Relaxed structures from a DFT study of CHCHCHCHCH adsorbed on Si-terminated C49-TiSi2(021) (axes a < c < b)

They can include metastable forms and reference structures, such as a clean host or a free molecule. Learned potentials proposed many of the starting structures, and made any amorphous part.

A slab (C5H5Si60Ti30), relaxed in rev-vdW-DF2 with the first 50 atoms held:
100
Lattice="11.7086 0 0 -1.6479 11.592 0 0 0 25" pbc="T T F"
Si 1.822 2.099 6
Si 10.859 4.418 6
Si 8.188 6.736 6
Si 5.517 9.055 6
Si 2.845 11.373 6
Si 8.806 2.053 6.371
Si 6.135 4.371 6.371
Si 3.464 6.689 6.371
Si 0.793 9.008 6.371
Si 9.83 11.326 6.371
Ti 7.108 0.096 7.026
Ti 4.437 2.414 7.026
Ti 1.766 4.732 7.026
Ti -0.906 7.051 7.026
Ti 8.132 9.369 7.026
Ti 11.299 2.226 7.299
Ti 8.627 4.544 7.299
Ti 5.956 6.863 7.299
Ti 3.285 9.181 7.299
Ti 0.614 11.499 7.299
Si 9.6 0.269 7.954
Si 6.929 2.587 7.954
Si 4.258 4.906 7.954
Si 1.586 7.224 7.954
Si -1.085 9.543 7.954
Si 4.876 0.222 8.325
Si 2.205 2.541 8.325
Si -0.466 4.859 8.325
Si 8.571 7.177 8.325
Si 5.9 9.496 8.325
Si 0.732 0.844 9.162
Si 9.77 3.162 9.162
Si 7.098 5.481 9.162
Si 4.427 7.799 9.162
Si 1.756 10.117 9.162
Si 7.717 0.797 9.533
Si 5.045 3.115 9.533
Si 2.374 5.434 9.533
Si -0.297 7.752 9.533
Si 8.74 10.07 9.533
Ti 3.347 1.158 10.188
Ti 0.676 3.477 10.188
Ti 9.713 5.795 10.188
Ti 7.042 8.114 10.188
Ti 4.371 10.432 10.188
Ti 10.209 0.97 10.46
Ti 7.538 3.289 10.46
Ti 4.866 5.607 10.46
Ti 2.195 7.926 10.46
Ti -0.476 10.244 10.46
Si 5.838 1.344 11.13
Si 3.177 3.658 11.138
Si 0.503 5.976 11.134
Si 9.529 8.298 11.142
Si 6.878 10.602 11.124
Si 1.148 1.321 11.494
Si 10.196 3.655 11.526
Si 7.504 5.956 11.509
Si 4.824 8.233 11.487
Si 2.127 10.561 11.467
Si 8.742 1.983 12.334
Si 6.049 4.247 12.326
Si 3.364 6.55 12.322
Si 0.661 8.882 12.31
Si 9.729 11.222 12.305
Si 1.268 4.156 12.814
Si 10.298 6.48 12.809
Si 4.947 11.083 12.765
Si 3.933 1.843 12.858
Si 7.61 8.81 12.895
Ti 3.186 9.084 13.249
Ti 11.302 2.173 13.336
Ti 0.551 11.447 13.289
Ti 8.581 4.529 13.354
Ti 5.918 6.79 13.354
Ti 6.517 2.015 13.542
Ti 7.454 11.388 13.54
Ti 3.809 4.355 13.62
Ti 1.128 6.701 13.61
Ti 10.14 9.025 13.611
Si 3.056 11.572 14.228
Si 5.632 9.314 14.305
Si 2.112 2.457 14.367
Si -0.515 4.814 14.377
Si 8.503 7.079 14.365
Si 6.257 4.419 14.644
Si 3.564 6.792 14.638
Si 0.875 9.141 14.618
Si 9.934 11.451 14.608
Si 9.096 2.336 14.723
C 7.958 0.978 15.296
H 6.851 1.193 15.406
C 6.627 11.299 15.793
C 5.644 10.197 16.089
H 7.655 11.105 16.12
C 3.35 11.346 16.07
H 4.168 0.089 16.706
C 4.353 10.674 16.677
H 6.12 9.472 16.767
H 4.267 10.503 17.758

A slab (C5H5Si60Ti30), relaxed in rev-vdW-DF2 with the first 50 atoms held:
100
Lattice="11.7086 0 0 -1.6479 11.592 0 0 0 25" pbc="T T F"
Si 1.822 2.099 6
Si 10.859 4.418 6
Si 8.188 6.736 6
Si 5.517 9.055 6
Si 2.845 11.373 6
Si 8.806 2.053 6.371
Si 6.135 4.371 6.371
Si 3.464 6.689 6.371
Si 0.793 9.008 6.371
Si 9.83 11.326 6.371
Ti 7.108 0.096 7.026
Ti 4.437 2.414 7.026
Ti 1.766 4.732 7.026
Ti -0.906 7.051 7.026
Ti 8.132 9.369 7.026
Ti 11.299 2.226 7.299
Ti 8.627 4.544 7.299
Ti 5.956 6.863 7.299
Ti 3.285 9.181 7.299
Ti 0.614 11.499 7.299
Si 9.6 0.269 7.954
Si 6.929 2.587 7.954
Si 4.258 4.906 7.954
Si 1.586 7.224 7.954
Si -1.085 9.543 7.954
Si 4.876 0.222 8.325
Si 2.205 2.541 8.325
Si -0.466 4.859 8.325
Si 8.571 7.177 8.325
Si 5.9 9.496 8.325
Si 0.732 0.844 9.162
Si 9.77 3.162 9.162
Si 7.098 5.481 9.162
Si 4.427 7.799 9.162
Si 1.756 10.117 9.162
Si 7.717 0.797 9.533
Si 5.045 3.115 9.533
Si 2.374 5.434 9.533
Si -0.297 7.752 9.533
Si 8.74 10.07 9.533
Ti 3.347 1.158 10.188
Ti 0.676 3.477 10.188
Ti 9.713 5.795 10.188
Ti 7.042 8.114 10.188
Ti 4.371 10.432 10.188
Ti 10.209 0.97 10.46
Ti 7.538 3.289 10.46
Ti 4.866 5.607 10.46
Ti 2.195 7.926 10.46
Ti -0.476 10.244 10.46
Si 3.168 3.663 11.12
Si 0.502 5.974 11.123
Si 9.546 8.289 11.12
Si 5.854 1.343 11.178
Si 6.872 10.621 11.178
Si 1.131 1.317 11.486
Si 10.166 3.619 11.49
Si 7.511 5.942 11.486
Si 4.807 8.236 11.478
Si 2.134 10.555 11.478
Si 6.048 4.225 12.332
Si 3.358 6.56 12.324
Si 0.679 8.885 12.324
Si 9.698 11.219 12.332
Si 8.703 1.933 12.405
Si 3.893 1.854 12.767
Si 1.246 4.162 12.771
Si 10.312 6.457 12.771
Si 7.653 8.751 12.767
Si 4.935 11.082 12.843
Ti 11.279 2.179 13.292
Ti 8.584 4.519 13.292
Ti 5.93 6.764 13.28
Ti 3.226 9.114 13.332
Ti 0.519 11.459 13.28
Ti 3.777 4.372 13.595
Ti 1.125 6.693 13.607
Ti 10.163 8.992 13.595
Ti 6.461 2.014 13.752
Ti 7.451 11.317 13.752
Si 4.535 0.038 14.293
Si 2.063 2.482 14.331
Si 8.533 7.029 14.331
Si 5.765 9.132 14.293
Si -0.541 4.772 14.358
Si 6.213 4.511 14.639
Si 3.573 6.792 14.642
Si 0.878 9.13 14.642
Si 9.958 11.423 14.639
Si 9.07 2.357 14.694
H 4.834 10.966 15.347
C 5.098 1.3 15.556
C 6.936 9.867 15.556
C 7.149 0.143 15.759
H 4.379 2.059 15.872
H 7.789 9.261 15.871
C 6.388 1.283 16.108
C 6.738 11.142 16.108
H 6.731 2.043 16.816
H 7.442 11.588 16.816

A slab (C5H5Si60Ti30), relaxed in rev-vdW-DF2 with the first 50 atoms held:
100
Lattice="11.7086 0 0 -1.6479 11.592 0 0 0 25" pbc="T T F"
Si 1.822 2.099 6
Si 10.859 4.418 6
Si 8.188 6.736 6
Si 5.517 9.055 6
Si 2.845 11.373 6
Si 8.806 2.053 6.371
Si 6.135 4.371 6.371
Si 3.464 6.689 6.371
Si 0.793 9.008 6.371
Si 9.83 11.326 6.371
Ti 7.108 0.096 7.026
Ti 4.437 2.414 7.026
Ti 1.766 4.732 7.026
Ti -0.906 7.051 7.026
Ti 8.132 9.369 7.026
Ti 11.299 2.226 7.299
Ti 8.627 4.544 7.299
Ti 5.956 6.863 7.299
Ti 3.285 9.181 7.299
Ti 0.614 11.499 7.299
Si 9.6 0.269 7.954
Si 6.929 2.587 7.954
Si 4.258 4.906 7.954
Si 1.586 7.224 7.954
Si -1.085 9.543 7.954
Si 4.876 0.222 8.325
Si 2.205 2.541 8.325
Si -0.466 4.859 8.325
Si 8.571 7.177 8.325
Si 5.9 9.496 8.325
Si 0.732 0.844 9.162
Si 9.77 3.162 9.162
Si 7.098 5.481 9.162
Si 4.427 7.799 9.162
Si 1.756 10.117 9.162
Si 7.717 0.797 9.533
Si 5.045 3.115 9.533
Si 2.374 5.434 9.533
Si -0.297 7.752 9.533
Si 8.74 10.07 9.533
Ti 3.347 1.158 10.188
Ti 0.676 3.477 10.188
Ti 9.713 5.795 10.188
Ti 7.042 8.114 10.188
Ti 4.371 10.432 10.188
Ti 10.209 0.97 10.46
Ti 7.538 3.289 10.46
Ti 4.866 5.607 10.46
Ti 2.195 7.926 10.46
Ti -0.476 10.244 10.46
Si 0.497 5.981 11.12
Si 9.539 8.293 11.123
Si 6.875 10.608 11.12
Si 5.849 1.347 11.177
Si 3.182 3.662 11.177
Si 1.111 1.282 11.478
Si 10.168 3.636 11.486
Si 7.495 5.938 11.49
Si 4.84 8.26 11.486
Si 2.136 10.554 11.478
Si 8.675 1.946 12.332
Si 3.377 6.544 12.332
Si 0.687 8.878 12.324
Si 9.716 11.203 12.324
Si 6.033 4.253 12.406
Si 3.912 1.809 12.841
Si 1.222 4.173 12.766
Si 10.284 6.481 12.772
Si 7.64 8.775 12.772
Si 4.982 11.071 12.765
Ti 11.204 2.186 13.28
Ti 8.609 4.497 13.292
Ti 5.912 6.838 13.292
Ti 3.258 9.082 13.28
Ti 0.554 11.431 13.332
Ti 1.106 6.691 13.595
Ti 10.163 9.011 13.608
Ti 7.492 11.31 13.595
Ti 6.429 2.044 13.75
Ti 3.791 4.334 13.75
Si 1.863 2.356 14.292
Si -0.607 4.799 14.33
Si 5.861 9.348 14.33
Si 3.093 11.45 14.292
Si 8.495 7.091 14.358
Si 8.935 2.149 14.639
Si 3.542 6.83 14.639
Si 0.901 9.11 14.642
Si 9.916 11.448 14.642
Si 6.402 4.678 14.695
H 3.814 1.696 15.338
C 5.912 0.594 15.552
C 2.428 3.618 15.553
C 4.482 2.465 15.751
H 1.708 4.376 15.87
H 5.116 11.579 15.87
C 5.717 1.87 16.101
C 3.719 3.604 16.101
H 6.421 2.317 16.809
H 4.062 4.364 16.809

A slab (C5H5Si60Ti30), relaxed in rev-vdW-DF2 with the first 50 atoms held:
100
Lattice="11.7086 0 0 -1.6479 11.592 0 0 0 25" pbc="T T F"
Si 1.822 2.099 6
Si 10.859 4.418 6
Si 8.188 6.736 6
Si 5.517 9.055 6
Si 2.845 11.373 6
Si 8.806 2.053 6.371
Si 6.135 4.371 6.371
Si 3.464 6.689 6.371
Si 0.793 9.008 6.371
Si 9.83 11.326 6.371
Ti 7.108 0.096 7.026
Ti 4.437 2.414 7.026
Ti 1.766 4.732 7.026
Ti -0.906 7.051 7.026
Ti 8.132 9.369 7.026
Ti 11.299 2.226 7.299
Ti 8.627 4.544 7.299
Ti 5.956 6.863 7.299
Ti 3.285 9.181 7.299
Ti 0.614 11.499 7.299
Si 9.6 0.269 7.954
Si 6.929 2.587 7.954
Si 4.258 4.906 7.954
Si 1.586 7.224 7.954
Si -1.085 9.543 7.954
Si 4.876 0.222 8.325
Si 2.205 2.541 8.325
Si -0.466 4.859 8.325
Si 8.571 7.177 8.325
Si 5.9 9.496 8.325
Si 0.732 0.844 9.162
Si 9.77 3.162 9.162
Si 7.098 5.481 9.162
Si 4.427 7.799 9.162
Si 1.756 10.117 9.162
Si 7.717 0.797 9.533
Si 5.045 3.115 9.533
Si 2.374 5.434 9.533
Si -0.297 7.752 9.533
Si 8.74 10.07 9.533
Ti 3.347 1.158 10.188
Ti 0.676 3.477 10.188
Ti 9.713 5.795 10.188
Ti 7.042 8.114 10.188
Ti 4.371 10.432 10.188
Ti 10.209 0.97 10.46
Ti 7.538 3.289 10.46
Ti 4.866 5.607 10.46
Ti 2.195 7.926 10.46
Ti -0.476 10.244 10.46
Si 5.866 1.331 11.127
Si 3.153 3.655 11.072
Si 0.494 5.985 11.125
Si 9.537 8.289 11.135
Si 6.867 10.613 11.137
Si 1.123 1.297 11.497
Si 10.165 3.636 11.511
Si 7.511 5.942 11.515
Si 4.821 8.28 11.518
Si 2.138 10.533 11.491
Si 8.7 1.948 12.329
Si 6.01 4.231 12.307
Si 0.7 8.852 12.348
Si 9.718 11.198 12.317
Si 3.378 6.591 12.353
Si 3.949 1.845 12.694
Si 1.204 4.15 12.733
Si 10.295 6.459 12.798
Si 7.634 8.798 12.814
Si 4.953 11.108 12.834
Ti 11.248 2.167 13.337
Ti 5.936 6.845 13.3
Ti 0.55 11.444 13.329
Ti 8.561 4.495 13.372
Ti 3.248 9.112 13.403
Ti 3.726 4.358 13.507
Ti 6.465 2.069 13.631
Ti 1.147 6.601 13.602
Ti 10.175 8.998 13.61
Ti 7.485 11.335 13.61
Si 2.091 2.388 14.183
Si 4.617 0.099 14.259
Si -0.61 4.745 14.341
Si 8.524 7.105 14.373
Si 5.848 9.441 14.39
Si 8.918 2.16 14.644
Si 6.179 4.716 14.607
Si 9.906 11.399 14.637
Si 0.905 9.036 14.673
Si 3.835 6.795 14.78
C 2.843 5.325 15.35
C 5.458 1.115 15.578
C 3.254 3.92 15.613
C 4.765 3.717 15.705
H 1.805 5.518 15.692
C 5.501 2.438 15.997
H 6.213 0.505 16.096
H 2.701 3.39 16.4
H 5.045 4.427 16.518
H 6.269 2.625 16.759

A slab (C5H5Si60Ti30), relaxed in rev-vdW-DF2 with the first 50 atoms held:
100
Lattice="11.7086 0 0 -1.6479 11.592 0 0 0 25" pbc="T T F"
Si 1.822 2.099 6
Si 10.859 4.418 6
Si 8.188 6.736 6
Si 5.517 9.055 6
Si 2.845 11.373 6
Si 8.806 2.053 6.371
Si 6.135 4.371 6.371
Si 3.464 6.689 6.371
Si 0.793 9.008 6.371
Si 9.83 11.326 6.371
Ti 7.108 0.096 7.026
Ti 4.437 2.414 7.026
Ti 1.766 4.732 7.026
Ti -0.906 7.051 7.026
Ti 8.132 9.369 7.026
Ti 11.299 2.226 7.299
Ti 8.627 4.544 7.299
Ti 5.956 6.863 7.299
Ti 3.285 9.181 7.299
Ti 0.614 11.499 7.299
Si 9.6 0.269 7.954
Si 6.929 2.587 7.954
Si 4.258 4.906 7.954
Si 1.586 7.224 7.954
Si -1.085 9.543 7.954
Si 4.876 0.222 8.325
Si 2.205 2.541 8.325
Si -0.466 4.859 8.325
Si 8.571 7.177 8.325
Si 5.9 9.496 8.325
Si 0.732 0.844 9.162
Si 9.77 3.162 9.162
Si 7.098 5.481 9.162
Si 4.427 7.799 9.162
Si 1.756 10.117 9.162
Si 7.717 0.797 9.533
Si 5.045 3.115 9.533
Si 2.374 5.434 9.533
Si -0.297 7.752 9.533
Si 8.74 10.07 9.533
Ti 3.347 1.158 10.188
Ti 0.676 3.477 10.188
Ti 9.713 5.795 10.188
Ti 7.042 8.114 10.188
Ti 4.371 10.432 10.188
Ti 10.209 0.97 10.46
Ti 7.538 3.289 10.46
Ti 4.866 5.607 10.46
Ti 2.195 7.926 10.46
Ti -0.476 10.244 10.46
Si 5.85 1.33 11.134
Si 3.166 3.665 11.119
Si 9.55 8.289 11.127
Si 6.86 10.612 11.143
Si 0.492 5.979 11.154
Si 1.132 1.322 11.488
Si 10.184 3.627 11.505
Si 7.512 5.954 11.495
Si 4.827 8.26 11.499
Si 2.172 10.584 11.508
Si 8.717 1.93 12.318
Si 6.039 4.267 12.313
Si 9.752 11.198 12.334
Si 3.293 6.614 12.384
Si 0.76 8.933 12.448
Si 3.93 1.873 12.754
Si 1.26 4.162 12.795
Si 10.254 6.443 12.777
Si 7.642 8.789 12.779
Si 4.95 11.097 12.845
Ti 11.27 2.161 13.325
Ti 8.563 4.477 13.308
Ti 5.939 6.826 13.303
Ti 0.583 11.529 13.32
Ti 3.298 9.138 13.373
Ti 6.468 2.068 13.609
Ti 3.806 4.376 13.58
Ti 10.172 8.942 13.601
Ti 7.512 11.314 13.622
Ti 0.989 6.711 13.725
Si 4.731 0.244 14.328
Si 2.138 2.491 14.336
Si -0.618 4.669 14.252
Si 8.425 7.053 14.306
Si 5.871 9.358 14.347
Si 8.898 2.129 14.63
Si 6.237 4.467 14.63
Si 9.972 11.392 14.647
Si 3.682 6.676 14.681
Si 1.07 9.621 14.911
C -0.064 8.176 15.313
H -1.149 8.322 15.563
C 2.71 9.168 15.646
C 0.449 7.07 16.044
C 2.942 7.796 16.137
C 1.811 6.816 16.228
H 3.19 9.957 16.237
H -0.254 6.358 16.491
H 2.068 5.877 16.727
H 3.619 7.725 17.004
